Relaxed structures from a DFT study of the fcc Rh(111) / 11 atomic planes of N-terminated rock-salt TiN(111) / fcc Rh(111) junction

They can include metastable forms and reference structures, such as a clean host or a free molecule. Learned potentials proposed many of the starting structures, and made any amorphous part.

One of the parted halves (N42Rh45Ti35), relaxed in r2SCAN with the first 18 atoms held:
122
Lattice="8.0143 0 0 -4.0072 6.9406 0 0 0 47" pbc="T T F"
Rh 0 1.542 6.5
Rh 2.671 1.542 6.5
Rh 5.343 1.542 6.5
Rh -1.336 3.856 6.5
Rh 1.336 3.856 6.5
Rh 4.007 3.856 6.5
Rh -2.671 6.169 6.5
Rh 0 6.169 6.5
Rh 2.671 6.169 6.5
Rh 1.336 0.771 8.702
Rh 4.007 0.771 8.702
Rh 6.679 0.771 8.702
Rh 0 3.085 8.702
Rh 2.671 3.085 8.702
Rh 5.343 3.085 8.702
Rh -1.336 5.398 8.702
Rh 1.336 5.398 8.702
Rh 4.007 5.398 8.702
Rh 2.671 0.001 10.876
Rh 5.341 0.001 10.877
Rh 8.007 -0.001 10.884
Rh 1.334 2.306 10.882
Rh 4.005 2.312 10.876
Rh 6.671 2.317 10.883
Rh -2.67 4.632 10.884
Rh 0.005 4.63 10.882
Rh 2.674 4.621 10.885
Rh 0.025 1.534 13.087
Rh 5.352 1.531 13.077
Rh 2.673 1.557 13.079
Rh -1.359 3.834 13.088
Rh 1.325 3.884 13.087
Rh 3.985 3.857 13.095
Rh -2.665 6.151 13.095
Rh -0.019 6.165 13.077
Rh 2.68 6.187 13.095
Rh 4.006 0.769 15.183
Rh -0.003 3.084 15.215
Rh 1.412 0.716 15.305
Rh 6.749 0.822 15.338
Rh 5.254 3.041 15.307
Rh 2.587 3.122 15.335
Rh -1.334 5.307 15.337
Rh 4.003 5.397 15.261
Rh 1.337 5.49 15.305
N 2.238 0.458 17.161
N -0.608 1.456 17.164
N 4.6 2.443 17.156
N 1.689 3.381 17.158
N -1.126 4.41 17.161
N 3.993 5.395 17.244
N 1.13 6.345 17.157
Ti 0.538 0.126 18.086
Ti 5.708 1.081 18.062
Ti 2.864 2.099 18.064
Ti 5.165 4.081 18.087
Ti 2.269 5.038 18.086
Ti -0.601 6.067 18.067
Ti -0.014 3.083 18.154
N 3.992 0.768 19.428
N 1.126 1.756 19.449
N 6.28 2.756 19.448
N 3.416 3.737 19.448
N 0.562 4.734 19.448
N -2.299 5.726 19.448
N 2.843 6.722 19.448
Ti 2.266 0.447 20.625
Ti 4.576 2.423 20.624
Ti 1.71 3.406 20.65
Ti 3.993 5.396 20.639
Ti 1.127 6.377 20.624
Ti -0.598 1.43 20.65
Ti -1.155 4.413 20.652
N 0.558 0.105 21.832
N 5.705 1.097 21.832
N 2.85 2.088 21.832
N -0.015 3.082 21.836
N 5.134 4.073 21.832
N 2.275 5.067 21.832
N -0.588 6.061 21.832
Ti 3.993 0.768 23.038
Ti 1.125 1.758 23.048
Ti 6.28 2.757 23.048
Ti 3.417 3.742 23.043
Ti 0.561 4.732 23.048
Ti -2.302 5.725 23.043
Ti 2.848 6.721 23.042
N 2.275 0.438 24.271
N -0.59 1.429 24.273
N 4.563 2.421 24.271
N 1.704 3.413 24.273
N -1.16 4.407 24.274
N 3.992 5.397 24.271
N 1.13 6.388 24.271
Ti 0.558 0.108 25.496
Ti 5.71 1.098 25.494
Ti 2.846 2.091 25.495
Ti -0.016 3.082 25.49
Ti 5.137 4.071 25.495
Ti 2.271 5.065 25.496
Ti -0.591 6.056 25.495
N 3.992 0.769 26.601
N 1.13 1.76 26.604
N 6.281 2.753 26.604
N 3.419 3.745 26.604
N 0.558 4.736 26.604
N -2.305 5.727 26.605
N 2.848 6.718 26.604
Ti 2.275 0.439 28.148
Ti -0.587 1.43 28.147
Ti 4.566 2.422 28.148
Ti 1.703 3.413 28.148
Ti -1.16 4.405 28.147
Ti 3.992 5.396 28.148
Ti 1.13 6.387 28.148
N 0.557 0.109 28.879
N 5.71 1.099 28.878
N 2.848 2.092 28.878
N -0.015 3.083 28.878
N 5.137 4.074 28.879
N 2.275 5.066 28.879
N -0.587 6.057 28.878

One of the parted halves (Rh45), relaxed in r2SCAN with the first 18 atoms held:
45
Lattice="8.0143 0 0 -4.0072 6.9406 0 0 0 47" pbc="T T F"
Rh 2.269 0.442 37.409
Rh 4.94 0.442 37.409
Rh 7.611 0.442 37.409
Rh 0.933 2.756 37.409
Rh 3.604 2.756 37.409
Rh 6.276 2.756 37.409
Rh -0.403 5.069 37.409
Rh 2.269 5.069 37.409
Rh 4.94 5.069 37.409
Rh 0.933 1.213 39.611
Rh 3.604 1.213 39.611
Rh 6.276 1.213 39.611
Rh -0.403 3.527 39.611
Rh 2.269 3.527 39.611
Rh 4.94 3.527 39.611
Rh -1.739 5.84 39.611
Rh 0.933 5.84 39.611
Rh 3.604 5.84 39.611
Rh 2.269 0.445 30.858
Rh 4.941 0.448 30.858
Rh 7.611 0.446 30.857
Rh 0.933 2.761 30.858
Rh 3.604 2.76 30.859
Rh 6.277 2.759 30.857
Rh -0.403 5.074 30.858
Rh 2.27 5.073 30.859
Rh 4.941 5.074 30.858
Rh 0.933 1.216 33.018
Rh 3.605 1.215 33.018
Rh 6.276 1.215 33.018
Rh -0.402 3.529 33.019
Rh 2.269 3.529 33.018
Rh 4.94 3.53 33.018
Rh -1.738 5.842 33.018
Rh 0.934 5.843 33.018
Rh 3.605 5.842 33.018
Rh -0.403 1.985 35.216
Rh 2.269 1.985 35.216
Rh 4.94 1.985 35.216
Rh -1.738 4.299 35.216
Rh 0.933 4.299 35.216
Rh 3.604 4.299 35.216
Rh -3.074 6.613 35.216
Rh -0.403 6.612 35.216
Rh 2.269 6.612 35.216
